Relaxed structures from a DFT study of Ta(CH3O)3 adsorbed on Al-terminated Al3Ta(110)

They can include metastable forms and reference structures, such as a clean host or a free molecule. Learned potentials proposed many of the starting structures, and made any amorphous part.

A slab (Al66C3H9O3Ta19), relaxed in rev-vdW-DF2 with the first 48 atoms held:
100
Lattice="10.8783 0 0 -2.7196 12.8247 0 0 0 25" pbc="T T F"
Al 1.36 2.138 6
Al 4.079 2.138 6
Al 6.799 2.138 6
Al 9.518 2.138 6
Al -1.36 6.412 6
Al 1.36 6.412 6
Al 4.079 6.412 6
Al 6.799 6.412 6
Al -1.36 10.687 6
Al 1.36 10.687 6
Al 4.079 10.687 6
Al 6.799 10.687 6
Al 0 0 7.36
Ta 2.72 0 7.36
Al 5.439 0 7.36
Ta 8.159 0 7.36
Ta 0 4.275 7.36
Al 2.72 4.275 7.36
Ta 5.439 4.275 7.36
Al 8.159 4.275 7.36
Al 0 8.55 7.36
Ta 2.72 8.55 7.36
Al 5.439 8.55 7.36
Ta 8.159 8.55 7.36
Al 1.36 2.138 8.72
Al 4.079 2.138 8.72
Al 6.799 2.138 8.72
Al 9.518 2.138 8.72
Al -1.36 6.412 8.72
Al 1.36 6.412 8.72
Al 4.079 6.412 8.72
Al 6.799 6.412 8.72
Al -1.36 10.687 8.72
Al 1.36 10.687 8.72
Al 4.079 10.687 8.72
Al 6.799 10.687 8.72
Ta 0 0 10.079
Al 2.72 0 10.079
Ta 5.439 0 10.079
Al 8.159 0 10.079
Al 0 4.275 10.079
Ta 2.72 4.275 10.079
Al 5.439 4.275 10.079
Ta 8.159 4.275 10.079
Ta 0 8.55 10.079
Al 2.72 8.55 10.079
Ta 5.439 8.55 10.079
Al 8.159 8.55 10.079
Al 4.084 2.136 11.431
Al 6.8 2.147 11.385
Al 9.521 2.15 11.408
Al -1.359 6.42 11.417
Al 1.356 6.414 11.423
Al 4.075 6.406 11.416
Al 6.795 6.412 11.414
Al -1.365 10.682 11.402
Al 1.362 10.682 11.431
Al 4.079 10.68 11.395
Al 6.8 10.688 11.381
Al 1.36 2.136 11.475
Ta 8.164 0.008 12.774
Ta -0.009 4.278 12.778
Ta 5.435 4.257 12.798
Ta 2.716 8.561 12.808
Ta 8.146 8.569 12.792
Ta 0.016 12.787 12.788
Al 5.46 0.013 12.935
Al -0.002 0.036 12.965
Al 2.704 4.261 13.027
Al 8.161 4.309 12.985
Al 5.43 8.524 12.985
Al -0.006 8.59 13.056
Al 6.845 2.166 13.992
Al 4.103 10.675 14.013
Al 6.735 10.674 13.982
Al 9.509 2.167 14.053
Al -1.362 6.42 14.059
Al 1.343 6.414 14.064
Al 4.071 6.414 14.06
Al 6.792 6.415 14.056
Al -1.474 10.66 14.096
Al 4.11 2.193 14.18
Al 1.418 10.686 14.179
Al 1.301 2.231 14.294
Ta 2.632 0.057 15.377
O -1.49 11.479 15.843
O 4.081 1.391 15.953
O 1.279 11.316 15.968
H 5.916 0.48 16.399
C 5.194 1.188 16.839
H 5.686 2.156 17.015
C -2.257 11.205 17.023
H 7.676 11.769 16.981
H 2.267 9.885 17.102
H 8.404 10.128 17.071
H 0.481 9.865 17.244
C 1.366 10.518 17.151
H 4.825 0.791 17.797
H -1.69 11.509 17.917
H 1.429 11.17 18.037

A slab (Al66C3H9O3Ta19), relaxed in rev-vdW-DF2 with the first 48 atoms held:
100
Lattice="10.8783 0 0 -2.7196 12.8247 0 0 0 25" pbc="T T F"
Al 1.36 2.138 6
Al 4.079 2.138 6
Al 6.799 2.138 6
Al 9.518 2.138 6
Al -1.36 6.412 6
Al 1.36 6.412 6
Al 4.079 6.412 6
Al 6.799 6.412 6
Al -1.36 10.687 6
Al 1.36 10.687 6
Al 4.079 10.687 6
Al 6.799 10.687 6
Al 0 0 7.36
Ta 2.72 0 7.36
Al 5.439 0 7.36
Ta 8.159 0 7.36
Ta 0 4.275 7.36
Al 2.72 4.275 7.36
Ta 5.439 4.275 7.36
Al 8.159 4.275 7.36
Al 0 8.55 7.36
Ta 2.72 8.55 7.36
Al 5.439 8.55 7.36
Ta 8.159 8.55 7.36
Al 1.36 2.138 8.72
Al 4.079 2.138 8.72
Al 6.799 2.138 8.72
Al 9.518 2.138 8.72
Al -1.36 6.412 8.72
Al 1.36 6.412 8.72
Al 4.079 6.412 8.72
Al 6.799 6.412 8.72
Al -1.36 10.687 8.72
Al 1.36 10.687 8.72
Al 4.079 10.687 8.72
Al 6.799 10.687 8.72
Ta 0 0 10.079
Al 2.72 0 10.079
Ta 5.439 0 10.079
Al 8.159 0 10.079
Al 0 4.275 10.079
Ta 2.72 4.275 10.079
Al 5.439 4.275 10.079
Ta 8.159 4.275 10.079
Ta 0 8.55 10.079
Al 2.72 8.55 10.079
Ta 5.439 8.55 10.079
Al 8.159 8.55 10.079
Al 1.358 2.139 11.387
Al 4.078 2.147 11.391
Al 6.794 2.143 11.438
Al 9.522 2.141 11.398
Al 1.362 6.412 11.414
Al 4.083 6.419 11.417
Al 6.802 6.41 11.422
Al 9.518 6.404 11.417
Al -1.36 10.674 11.406
Al 1.36 10.68 11.392
Al 4.077 10.687 11.414
Al 6.801 10.685 11.476
Ta 8.147 0.03 12.789
Ta 0.008 4.255 12.791
Ta 5.439 4.268 12.808
Ta 8.17 8.545 12.778
Ta 2.723 8.574 12.798
Ta -0.006 12.818 12.773
Al 5.417 0.007 12.932
Al 2.723 4.302 12.987
Al 0 8.523 12.986
Al 5.457 8.569 13.029
Al 8.164 12.784 12.969
Al 8.157 4.236 13.062
Al 1.412 2.147 13.995
Al 4.046 2.152 14.003
Al -1.348 10.659 14.05
Al 1.317 10.669 14.009
Al 9.612 2.164 14.078
Al -1.357 6.404 14.056
Al 1.365 6.413 14.056
Al 4.083 6.416 14.059
Al 6.813 6.412 14.062
Al 4.049 10.658 14.13
Al 6.727 2.143 14.203
Al 6.865 10.59 14.294
Ta 5.531 12.777 15.374
O 9.651 1.354 15.838
O 4.024 11.442 15.893
O 6.886 1.477 15.997
H 5.156 0.627 16.803
C 5.867 1.445 17.005
H 5.325 2.403 17.009
H -0.223 2.75 16.987
C 9.805 2.059 17.081
H 3.149 9.99 17.082
H 4.947 10.033 17.135
C 4.032 10.648 17.09
H 8.888 2.628 17.302
H 10.003 1.338 17.888
H 6.332 1.291 17.992
H 3.987 11.306 17.971

A slab (Al66C3H9O3Ta19), relaxed in rev-vdW-DF2 with the first 48 atoms held:
100
Lattice="10.8783 0 0 -2.7196 12.8247 0 0 0 25" pbc="T T F"
Al 1.36 2.138 6
Al 4.079 2.138 6
Al 6.799 2.138 6
Al 9.518 2.138 6
Al -1.36 6.412 6
Al 1.36 6.412 6
Al 4.079 6.412 6
Al 6.799 6.412 6
Al -1.36 10.687 6
Al 1.36 10.687 6
Al 4.079 10.687 6
Al 6.799 10.687 6
Al 0 0 7.36
Ta 2.72 0 7.36
Al 5.439 0 7.36
Ta 8.159 0 7.36
Ta 0 4.275 7.36
Al 2.72 4.275 7.36
Ta 5.439 4.275 7.36
Al 8.159 4.275 7.36
Al 0 8.55 7.36
Ta 2.72 8.55 7.36
Al 5.439 8.55 7.36
Ta 8.159 8.55 7.36
Al 1.36 2.138 8.72
Al 4.079 2.138 8.72
Al 6.799 2.138 8.72
Al 9.518 2.138 8.72
Al -1.36 6.412 8.72
Al 1.36 6.412 8.72
Al 4.079 6.412 8.72
Al 6.799 6.412 8.72
Al -1.36 10.687 8.72
Al 1.36 10.687 8.72
Al 4.079 10.687 8.72
Al 6.799 10.687 8.72
Ta 0 0 10.079
Al 2.72 0 10.079
Ta 5.439 0 10.079
Al 8.159 0 10.079
Al 0 4.275 10.079
Ta 2.72 4.275 10.079
Al 5.439 4.275 10.079
Ta 8.159 4.275 10.079
Ta 0 8.55 10.079
Al 2.72 8.55 10.079
Ta 5.439 8.55 10.079
Al 8.159 8.55 10.079
Al 1.359 2.139 11.398
Al 4.081 2.143 11.396
Al 6.799 2.141 11.45
Al 9.516 2.137 11.413
Al 1.36 6.415 11.413
Al 4.08 6.417 11.418
Al 6.798 6.407 11.416
Al 9.518 6.409 11.41
Al -1.36 10.683 11.399
Al 1.362 10.685 11.397
Al 4.081 10.684 11.429
Al 6.798 10.685 11.442
Ta 2.713 0.001 12.78
Ta 8.177 0 12.755
Ta 0.001 4.282 12.774
Ta 5.437 4.259 12.812
Ta 8.161 8.537 12.772
Ta 2.722 8.579 12.805
Al 5.441 0.014 12.947
Al 2.713 4.298 12.996
Al 8.151 4.261 13.018
Al -0.003 8.534 12.989
Al 5.44 8.563 13.012
Al -2.711 12.807 12.99
Al 1.359 2.151 14.031
Al 4.038 2.152 14.007
Al -1.357 6.408 14.048
Al -1.358 10.664 14.038
Al 1.318 10.68 14.016
Al 9.545 2.204 14.059
Al 1.368 6.426 14.054
Al 4.083 6.413 14.062
Al 6.803 6.41 14.058
Al 6.773 2.135 14.239
Al 6.834 10.593 14.153
Al 4.048 10.699 14.173
Ta 5.631 12.793 15.447
O 4.065 11.439 15.95
O 6.888 1.391 16.013
H 0.811 1.018 16.529
O 9.836 0.114 16.599
H 5.06 0.508 16.554
H -1.898 12.053 16.559
C 5.792 1.24 16.933
C 0.314 0.127 16.956
H 5.304 2.217 17.063
H 3.357 9.862 17.092
H 5.147 10.025 17.06
C 4.191 10.58 17.094
H 6.181 0.899 17.904
H 4.151 11.183 18.014
H 0.401 0.151 18.053

A slab (Al66C3H9O3Ta19), relaxed in rev-vdW-DF2 with the first 48 atoms held:
100
Lattice="10.8783 0 0 -2.7196 12.8247 0 0 0 25" pbc="T T F"
Al 1.36 2.138 6
Al 4.079 2.138 6
Al 6.799 2.138 6
Al 9.518 2.138 6
Al -1.36 6.412 6
Al 1.36 6.412 6
Al 4.079 6.412 6
Al 6.799 6.412 6
Al -1.36 10.687 6
Al 1.36 10.687 6
Al 4.079 10.687 6
Al 6.799 10.687 6
Al 0 0 7.36
Ta 2.72 0 7.36
Al 5.439 0 7.36
Ta 8.159 0 7.36
Ta 0 4.275 7.36
Al 2.72 4.275 7.36
Ta 5.439 4.275 7.36
Al 8.159 4.275 7.36
Al 0 8.55 7.36
Ta 2.72 8.55 7.36
Al 5.439 8.55 7.36
Ta 8.159 8.55 7.36
Al 1.36 2.138 8.72
Al 4.079 2.138 8.72
Al 6.799 2.138 8.72
Al 9.518 2.138 8.72
Al -1.36 6.412 8.72
Al 1.36 6.412 8.72
Al 4.079 6.412 8.72
Al 6.799 6.412 8.72
Al -1.36 10.687 8.72
Al 1.36 10.687 8.72
Al 4.079 10.687 8.72
Al 6.799 10.687 8.72
Ta 0 0 10.079
Al 2.72 0 10.079
Ta 5.439 0 10.079
Al 8.159 0 10.079
Al 0 4.275 10.079
Ta 2.72 4.275 10.079
Al 5.439 4.275 10.079
Ta 8.159 4.275 10.079
Ta 0 8.55 10.079
Al 2.72 8.55 10.079
Ta 5.439 8.55 10.079
Al 8.159 8.55 10.079
Al 1.356 2.143 11.415
Al 4.078 2.139 11.419
Al 6.795 2.13 11.42
Al 9.515 2.135 11.415
Al 4.082 6.414 11.428
Al 6.798 6.404 11.386
Al 9.519 6.399 11.407
Al -1.358 10.687 11.385
Al 1.356 10.693 11.395
Al 4.083 10.691 11.435
Al 6.799 10.695 11.394
Al 1.359 6.413 11.475
Ta -0.011 4.274 12.776
Ta 5.433 4.292 12.802
Ta 8.164 8.541 12.772
Ta 2.729 8.587 12.791
Ta -0.008 12.812 12.797
Ta 5.432 12.807 12.802
Al 5.458 8.54 12.935
Al 10.868 0.021 12.984
Al 8.158 4.244 12.984
Al 2.704 4.292 13.033
Al -0.007 8.513 12.964
Al 2.717 12.791 13.057
Al 6.845 6.387 13.99
Al -1.421 10.697 13.992
Al 6.825 10.695 14.011
Al 1.352 2.137 14.055
Al 4.074 2.135 14.061
Al 6.784 2.135 14.063
Al 9.512 2.133 14.053
Al 9.51 6.383 14.052
Al 1.254 10.712 14.074
Al 4.103 6.365 14.173
Al 4.143 10.694 14.189
Al 1.301 6.329 14.283
Ta 2.627 8.511 15.383
O 1.196 9.896 15.83
O 4.065 7.151 15.947
O 3.966 10.081 15.987
H 5.943 7.954 16.413
C 5.173 7.294 16.848
H 5.609 6.301 17.033
H -0.005 11.087 17.02
C 0.971 10.581 17.071
H 5.668 10.396 17.155
C 4.586 10.611 17.165
H 1.758 11.333 17.236
H 4.449 11.704 17.2
H 4.818 7.716 17.799
H 0.966 9.856 17.898
H 4.135 10.159 18.061

A slab (Al66C3H9O3Ta19), relaxed in rev-vdW-DF2 with the first 48 atoms held:
100
Lattice="10.8783 0 0 -2.7196 12.8247 0 0 0 25" pbc="T T F"
Al 1.36 2.138 6
Al 4.079 2.138 6
Al 6.799 2.138 6
Al 9.518 2.138 6
Al -1.36 6.412 6
Al 1.36 6.412 6
Al 4.079 6.412 6
Al 6.799 6.412 6
Al -1.36 10.687 6
Al 1.36 10.687 6
Al 4.079 10.687 6
Al 6.799 10.687 6
Al 0 0 7.36
Ta 2.72 0 7.36
Al 5.439 0 7.36
Ta 8.159 0 7.36
Ta 0 4.275 7.36
Al 2.72 4.275 7.36
Ta 5.439 4.275 7.36
Al 8.159 4.275 7.36
Al 0 8.55 7.36
Ta 2.72 8.55 7.36
Al 5.439 8.55 7.36
Ta 8.159 8.55 7.36
Al 1.36 2.138 8.72
Al 4.079 2.138 8.72
Al 6.799 2.138 8.72
Al 9.518 2.138 8.72
Al -1.36 6.412 8.72
Al 1.36 6.412 8.72
Al 4.079 6.412 8.72
Al 6.799 6.412 8.72
Al -1.36 10.687 8.72
Al 1.36 10.687 8.72
Al 4.079 10.687 8.72
Al 6.799 10.687 8.72
Ta 0 0 10.079
Al 2.72 0 10.079
Ta 5.439 0 10.079
Al 8.159 0 10.079
Al 0 4.275 10.079
Ta 2.72 4.275 10.079
Al 5.439 4.275 10.079
Ta 8.159 4.275 10.079
Ta 0 8.55 10.079
Al 2.72 8.55 10.079
Ta 5.439 8.55 10.079
Al 8.159 8.55 10.079
Al 1.361 2.132 11.396
Al 6.797 2.138 11.412
Al 9.518 2.136 11.399
Al -1.359 6.416 11.398
Al 1.363 6.415 11.398
Al 4.081 6.415 11.428
Al 6.799 6.415 11.443
Al -1.358 10.692 11.414
Al 1.36 10.693 11.418
Al 4.079 10.682 11.415
Al 6.799 10.685 11.41
Al 4.079 2.134 11.452
Ta 2.721 0.023 12.808
Ta -0.007 4.277 12.78
Ta 5.459 4.275 12.754
Ta 2.721 8.525 12.807
Ta 8.166 8.56 12.77
Ta 5.435 12.812 12.778
Al 2.722 4.263 12.948
Al 5.431 0.007 13.022
Al 8.168 4.291 12.99
Al 5.44 8.531 13.01
Al -0.002 8.57 12.991
Al 8.154 12.809 12.993
Al 1.318 2.126 14.009
Al 9.519 2.124 14.032
Al -1.357 6.436 14.037
Al 1.319 6.421 14.016
Al 6.805 10.679 14.049
Al 6.824 2.068 14.059
Al -1.351 10.698 14.052
Al 1.367 10.683 14.064
Al 4.079 10.679 14.056
Al 4.052 2.14 14.241
Al 4.05 6.399 14.173
Al 6.838 6.505 14.151
Ta 5.636 4.302 15.446
O 4.165 2.892 16.014
O 4.08 5.668 15.952
H 8.983 3.266 16.53
H 2.337 3.786 16.54
O 7.123 4.158 16.595
H 8.982 5.055 16.556
C 3.065 3.056 16.928
C 8.48 4.155 16.953
H 5.183 7.081 17.043
H 2.573 2.081 17.066
C 4.225 6.531 17.092
H 3.394 7.253 17.099
H 3.451 3.404 17.898
H 4.196 5.931 18.014
H 8.566 4.134 18.051
